Relaxed structures: RbMgBi

In RbMgBi, one Bi atom in 8 was replaced by Se, Sb or Te. All runs used one cell of 24 atoms, in which the atoms and the lattice relaxed.

RbMgBi (P4/nmm), relaxed in TM (VASP):
{"group": "P4/nmm", "origin": 2, "cell": {"a": 4.933, "c": 8.612}, "sites": [["Bi", "2c", 0.25, 0.25, 0.8029], ["Mg", "2a", 0.25, 0.75, 0], ["Rb", "2c", 0.25, 0.25, 0.3461]]}

RbMgBi (P4/nmm), relaxed in AM05 (SIESTA):
{"group": "P4/nmm", "origin": 2, "cell": {"a": 4.965, "c": 8.777}, "sites": [["Bi", "2c", 0.25, 0.25, 0.8023], ["Mg", "2a", 0.25, 0.75, 0], ["Rb", "2c", 0.25, 0.25, 0.3442]]}

Se substituting for Bi in RbMgBi (P4/nmm), 1 in 8, relaxed in r2SCAN (our DFT code):
{"group": "I4mm", "cell": {"a": 9.933, "c": 17.554}, "sites": [["Bi", "2a", 0, 0, 0.9012], ["Bi", "4b", 0, 0.5, 0.402], ["Bi", "8c", 0.2497, 0.2497, 0.5945], ["Mg", "8d", 0, 0.2494, 0.5006], ["Mg", "8d", 0, 0.2497, 0.9977], ["Rb", "2a", 0, 0, 0.1699], ["Rb", "2a", 0, 0, 0.6762], ["Rb", "4b", 0, 0.5, 0.1738], ["Rb", "8c", 0.2459, 0.2459, 0.3264], ["Se", "2a", 0, 0, 0.4241]]}

Se substituting for Bi in RbMgBi (P4/nmm), 1 in 8, relaxed in PBEsol (our DFT code):
{"group": "I4mm", "cell": {"a": 9.867, "c": 17.303}, "sites": [["Bi", "2a", 0, 0, 0.8993], ["Bi", "4b", 0, 0.5, 0.4001], ["Bi", "8c", 0.2499, 0.2499, 0.5967], ["Mg", "8d", 0, 0.2492, 0.5002], ["Mg", "8d", 0, 0.2496, 0.998], ["Rb", "2a", 0, 0, 0.1702], ["Rb", "2a", 0, 0, 0.6755], ["Rb", "4b", 0, 0.5, 0.173], ["Rb", "8c", 0.2461, 0.2461, 0.327], ["Se", "2a", 0, 0, 0.4215]]}

Se substituting for Bi in RbMgBi (P4/nmm), 1 in 8, relaxed in TM (VASP):
{"group": "I4mm", "cell": {"a": 9.841, "c": 17.28}, "sites": [["Bi", "2a", 0, 0, 0.8985], ["Bi", "4b", 0, 0.5, 0.4001], ["Bi", "8c", 0.2498, 0.2498, 0.5966], ["Mg", "8d", 0, 0.2492, 0.9977], ["Mg", "8d", 0, 0.2495, 0.5003], ["Rb", "2a", 0, 0, 0.1701], ["Rb", "2a", 0, 0, 0.6748], ["Rb", "4b", 0, 0.5, 0.1723], ["Rb", "8c", 0.2443, 0.2443, 0.3281], ["Se", "2a", 0, 0, 0.4212]]}

Se substituting for Bi in RbMgBi (P4/nmm), 1 in 8, relaxed in AM05 (SIESTA):
{"group": "I4mm", "cell": {"a": 9.917, "c": 17.631}, "sites": [["Bi", "2a", 0, 0, 0.8986], ["Bi", "4b", 0, 0.5, 0.3999], ["Bi", "8c", 0.25, 0.25, 0.0968], ["Mg", "8d", 0, 0.2492, 0.9978], ["Mg", "8d", 0, 0.2503, 0.5006], ["Rb", "2a", 0, 0, 0.1676], ["Rb", "2a", 0, 0, 0.6735], ["Rb", "4b", 0, 0.5, 0.1713], ["Rb", "8c", 0.2457, 0.2457, 0.3291], ["Se", "2a", 0, 0, 0.4207]]}

Sb substituting for Bi in RbMgBi (P4/nmm), 1 in 8, relaxed in r2SCAN (our DFT code):
{"group": "I4mm", "cell": {"a": 9.93, "c": 17.407}, "sites": [["Bi", "2a", 0, 0, 0.9023], ["Bi", "4b", 0, 0.5, 0.4028], ["Bi", "8c", 0.2499, 0.2499, 0.0966], ["Mg", "8d", 0, 0.2485, 0.4996], ["Mg", "8d", 0, 0.2498, 0.9996], ["Rb", "2a", 0, 0, 0.1763], ["Rb", "2a", 0, 0, 0.6756], ["Rb", "4b", 0, 0.5, 0.1745], ["Rb", "8c", 0.2482, 0.2482, 0.3252], ["Sb", "2a", 0, 0, 0.4073]]}

Sb substituting for Bi in RbMgBi (P4/nmm), 1 in 8, relaxed in PBEsol (our DFT code):
{"group": "I4mm", "cell": {"a": 9.854, "c": 17.234}, "sites": [["Bi", "2a", 0, 0, 0.9005], ["Bi", "4b", 0, 0.5, 0.4011], ["Bi", "8c", 0.25, 0.25, 0.0983], ["Mg", "8d", 0, 0.2484, 0.4996], ["Mg", "8d", 0, 0.2497, 0.9996], ["Rb", "2a", 0, 0, 0.1755], ["Rb", "2a", 0, 0, 0.6748], ["Rb", "4b", 0, 0.5, 0.1737], ["Rb", "8c", 0.248, 0.248, 0.326], ["Sb", "2a", 0, 0, 0.4055]]}

Sb substituting for Bi in RbMgBi (P4/nmm), 1 in 8, relaxed in TM (VASP):
{"group": "I4mm", "cell": {"a": 9.845, "c": 17.187}, "sites": [["Bi", "2a", 0, 0, 0.9002], ["Bi", "4b", 0, 0.5, 0.401], ["Bi", "8c", 0.2499, 0.2499, 0.0984], ["Mg", "8d", 0, 0.2485, 0.4996], ["Mg", "8d", 0, 0.2495, 0.9996], ["Rb", "2a", 0, 0, 0.175], ["Rb", "2a", 0, 0, 0.6736], ["Rb", "4b", 0, 0.5, 0.1727], ["Rb", "8c", 0.2479, 0.2479, 0.327], ["Sb", "2a", 0, 0, 0.4056]]}

Sb substituting for Bi in RbMgBi (P4/nmm), 1 in 8, relaxed in AM05 (SIESTA):
{"group": "I4mm", "cell": {"a": 9.902, "c": 17.534}, "sites": [["Bi", "2a", 0, 0, 0.9001], ["Bi", "4b", 0, 0.5, 0.4007], ["Bi", "8c", 0.2499, 0.2499, 0.0987], ["Mg", "8d", 0, 0.2485, 0.4997], ["Mg", "8d", 0, 0.2497, 0.9996], ["Rb", "2a", 0, 0, 0.173], ["Rb", "2a", 0, 0, 0.6729], ["Rb", "4b", 0, 0.5, 0.1716], ["Rb", "8c", 0.2479, 0.2479, 0.328], ["Sb", "2a", 0, 0, 0.4054]]}

Te substituting for Bi in RbMgBi (P4/nmm), 1 in 8, relaxed in r2SCAN (our DFT code):
{"group": "I4mm", "cell": {"a": 10.016, "c": 17.467}, "sites": [["Bi", "2a", 0, 0, 0.9019], ["Bi", "4b", 0, 0.5, 0.4017], ["Bi", "8c", 0.2499, 0.2499, 0.595], ["Mg", "8d", 0, 0.2489, 0.9983], ["Mg", "8d", 0, 0.2582, 0.5021], ["Rb", "2a", 0, 0, 0.1723], ["Rb", "2a", 0, 0, 0.6746], ["Rb", "4b", 0, 0.5, 0.175], ["Rb", "8c", 0.2488, 0.2488, 0.3264], ["Te", "2a", 0, 0, 0.4103]]}

Te substituting for Bi in RbMgBi (P4/nmm), 1 in 8, relaxed in PBEsol (our DFT code):
{"group": "I4mm", "cell": {"a": 9.953, "c": 17.16}, "sites": [["Bi", "2a", 0, 0, 0.8997], ["Bi", "4b", 0, 0.5, 0.3993], ["Bi", "8c", 0.2499, 0.2499, 0.0973], ["Mg", "8d", 0, 0.2489, 0.9984], ["Mg", "8d", 0, 0.2579, 0.502], ["Rb", "2a", 0, 0, 0.1717], ["Rb", "2a", 0, 0, 0.6738], ["Rb", "4b", 0, 0.5, 0.1741], ["Rb", "8c", 0.2487, 0.2487, 0.3271], ["Te", "2a", 0, 0, 0.4088]]}

Te substituting for Bi in RbMgBi (P4/nmm), 1 in 8, relaxed in TM (VASP):
{"group": "I4mm", "cell": {"a": 9.945, "c": 17.046}, "sites": [["Bi", "2a", 0, 0, 0.8989], ["Bi", "4b", 0, 0.5, 0.399], ["Bi", "8c", 0.2498, 0.2498, 0.0973], ["Mg", "8d", 0, 0.2486, 0.9982], ["Mg", "8d", 0, 0.2588, 0.502], ["Rb", "2a", 0, 0, 0.1719], ["Rb", "2a", 0, 0, 0.6722], ["Rb", "4b", 0, 0.5, 0.1728], ["Rb", "8c", 0.248, 0.248, 0.3282], ["Te", "2a", 0, 0, 0.41]]}

Te substituting for Bi in RbMgBi (P4/nmm), 1 in 8, relaxed in AM05 (SIESTA):
{"group": "I4mm", "cell": {"a": 9.993, "c": 17.608}, "sites": [["Bi", "2a", 0, 0, 0.8992], ["Bi", "4b", 0, 0.5, 0.3994], ["Bi", "8c", 0.2496, 0.2496, 0.0971], ["Mg", "8d", 0, 0.2484, 0.9982], ["Mg", "8d", 0, 0.2591, 0.5025], ["Rb", "2a", 0, 0, 0.1691], ["Rb", "2a", 0, 0, 0.6714], ["Rb", "4b", 0, 0.5, 0.1724], ["Rb", "8c", 0.2489, 0.2489, 0.329], ["Te", "2a", 0, 0, 0.4093]]}
